Relaxed structures: Pnma MoGe2(100) on P63/mmc Ru(10-10)

2 cells of MoGe2(100) on 5 of Ru(10-10), with [010] along [2-423]; the film is strained by +0.6% and −3.1% in the plane and +0.9% along its normal. The learned potential PET-MAD placed the film on the substrate, for up to three pairs of terminations. DFT then relaxed up to 6 Å on each side of the interface, with the rest of the substrate held and the rest of the film rigid, and the same atoms of each slab alone.

The interface (32 Ge, 16 Mo and 50 Ru atoms), relaxed in r2SCAN+rVV10:
98
Lattice="-5.3983 4.2669 0 -2.6992 -8.5338 0 0 0 38.4" pbc="T T F"
Ru -5.397 -5.338 7.678
Ru -2.698 -5.338 7.678
Ru -5.397 -1.071 7.678
Ru -2.698 -1.071 7.678
Ru -5.397 3.196 7.678
Ru -6.746 -3.204 8.339
Ru -4.047 -3.204 8.339
Ru -1.348 -3.204 8.339
Ru -4.047 1.063 8.339
Ru -1.348 1.063 8.339
Ru -4.05 -5.335 9.863
Ru -6.749 -1.068 9.863
Ru -4.05 -1.068 9.863
Ru -1.35 -1.068 9.863
Ru -4.05 3.199 9.863
Ru -2.699 -7.469 10.633
Ru -5.399 -3.202 10.633
Ru -2.699 -3.202 10.633
Ru -5.399 1.065 10.633
Ru -2.699 1.065 10.633
Ru -5.399 -5.334 12.217
Ru -2.7 -5.334 12.217
Ru -5.399 -1.067 12.217
Ru -2.7 -1.067 12.217
Ru -5.399 3.2 12.217
Ru -4.044 -7.468 12.986
Ru -6.75 -3.204 12.976
Ru -4.055 -3.207 12.979
Ru -1.349 -3.193 12.97
Ru -4.043 1.072 12.979
Ru -6.742 -5.32 14.573
Ru -4.032 -5.344 14.58
Ru -6.752 -1.068 14.554
Ru -4.037 -1.073 14.551
Ru -1.347 -1.053 14.582
Ru -2.689 -7.468 15.313
Ru -5.395 -3.212 15.287
Ru -2.689 -3.197 15.294
Ru -5.38 1.083 15.295
Ru -2.704 1.067 15.326
Ru -5.377 -1.126 16.778
Ru -5.445 -5.276 16.893
Ru -2.697 -5.346 16.863
Ru -2.703 -1.055 16.857
Ru -5.38 3.259 16.885
Ru -1.294 -3.229 17.493
Ru -4.11 -7.378 17.604
Ru -4.034 -3.249 17.58
Ru -4.068 1.046 17.568
Ru -6.723 -3.126 17.753
Ge -5.366 -0.418 19.142
Ge -2.564 -2.249 19.244
Ge -0.296 -0.076 19.292
Ge -3.055 2.361 19.316
Mo -4.228 -4.301 20.018
Mo -6.944 -2.339 20.154
Mo -2.839 -0.016 20.245
Mo -5.52 1.941 20.267
Ge -1.799 -4.141 20.908
Ge -4.464 -1.935 20.951
Ge -3.904 -6.703 21.357
Ge -6.599 -4.611 21.385
Ge -1.287 -0.901 22.21
Ge -3.991 1.227 22.238
Ge -3.519 -3.568 22.632
Ge -6.219 -1.431 22.652
Mo -5.075 -5.394 23.389
Mo -7.771 -3.262 23.386
Mo -1.033 -3.264 23.375
Mo -3.725 -1.131 23.387
Ge -2.144 0.708 24.129
Ge -4.854 2.842 24.134
Ge -2.662 -5.182 24.598
Ge -5.361 -3.049 24.598
Ge -2.577 -2.475 25.404
Ge -5.277 -0.341 25.404
Ge -0.39 0.174 25.834
Ge -3.089 2.307 25.834
Mo -4.22 -4.404 26.571
Mo -6.92 -2.271 26.571
Mo -2.869 -0.132 26.554
Mo -5.569 2.002 26.554
Ge -1.736 -4.1 27.315
Ge -4.435 -1.967 27.315
Ge -3.932 -6.751 27.809
Ge -6.631 -4.617 27.809
Ge -1.314 -0.922 28.575
Ge -4.013 1.212 28.575
Ge -3.493 -3.555 29.01
Ge -6.192 -1.422 29.01
Mo -5.058 -5.396 29.741
Mo -7.757 -3.262 29.741
Mo -3.714 -1.113 29.658
Mo -6.413 1.02 29.658
Ge -2.134 0.683 30.534
Ge -4.833 2.817 30.534
Ge -2.534 -5.083 30.785
Ge -5.233 -2.95 30.785

The strained slab of Pnma MoGe2(100) alone (32 Ge and 16 Mo atoms), relaxed in r2SCAN+rVV10:
48
Lattice="-5.3983 4.2669 0 -2.6992 -8.5338 0 0 0 25.6" pbc="T T F"
Ge -2.648 -2.502 6.937
Ge -5.347 -0.369 6.937
Ge -0.362 0.238 7.19
Ge -3.061 2.371 7.19
Mo -2.832 -0.08 8.049
Mo -5.531 2.053 8.049
Mo -4.188 -4.362 8.072
Mo -6.888 -2.228 8.072
Ge -1.718 -4.059 8.739
Ge -4.417 -1.926 8.739
Ge -3.906 -6.703 9.168
Ge -6.605 -4.57 9.168
Ge -1.28 -0.887 9.989
Ge -3.979 1.246 9.989
Ge -3.489 -3.536 10.467
Ge -6.188 -1.402 10.467
Mo -5.051 -5.363 11.205
Mo -7.75 -3.23 11.205
Mo -3.702 -1.096 11.211
Mo -6.401 1.038 11.211
Ge -2.126 0.734 11.929
Ge -4.825 2.868 11.929
Ge -2.641 -5.156 12.407
Ge -5.34 -3.023 12.407
Ge -2.557 -2.449 13.212
Ge -5.256 -0.315 13.212
Ge -0.369 0.2 13.643
Ge -3.068 2.333 13.643
Mo -4.2 -4.378 14.379
Mo -6.899 -2.245 14.379
Mo -2.849 -0.106 14.363
Mo -5.548 2.028 14.363
Ge -1.715 -4.074 15.124
Ge -4.414 -1.941 15.124
Ge -3.912 -6.725 15.618
Ge -6.611 -4.591 15.618
Ge -1.293 -0.896 16.384
Ge -3.992 1.238 16.384
Ge -3.472 -3.53 16.819
Ge -6.171 -1.396 16.819
Mo -3.693 -1.087 17.466
Mo -6.392 1.046 17.466
Mo -5.037 -5.37 17.55
Mo -7.737 -3.236 17.55
Ge -2.113 0.709 18.343
Ge -4.812 2.843 18.343
Ge -2.513 -5.057 18.593
Ge -5.212 -2.924 18.593
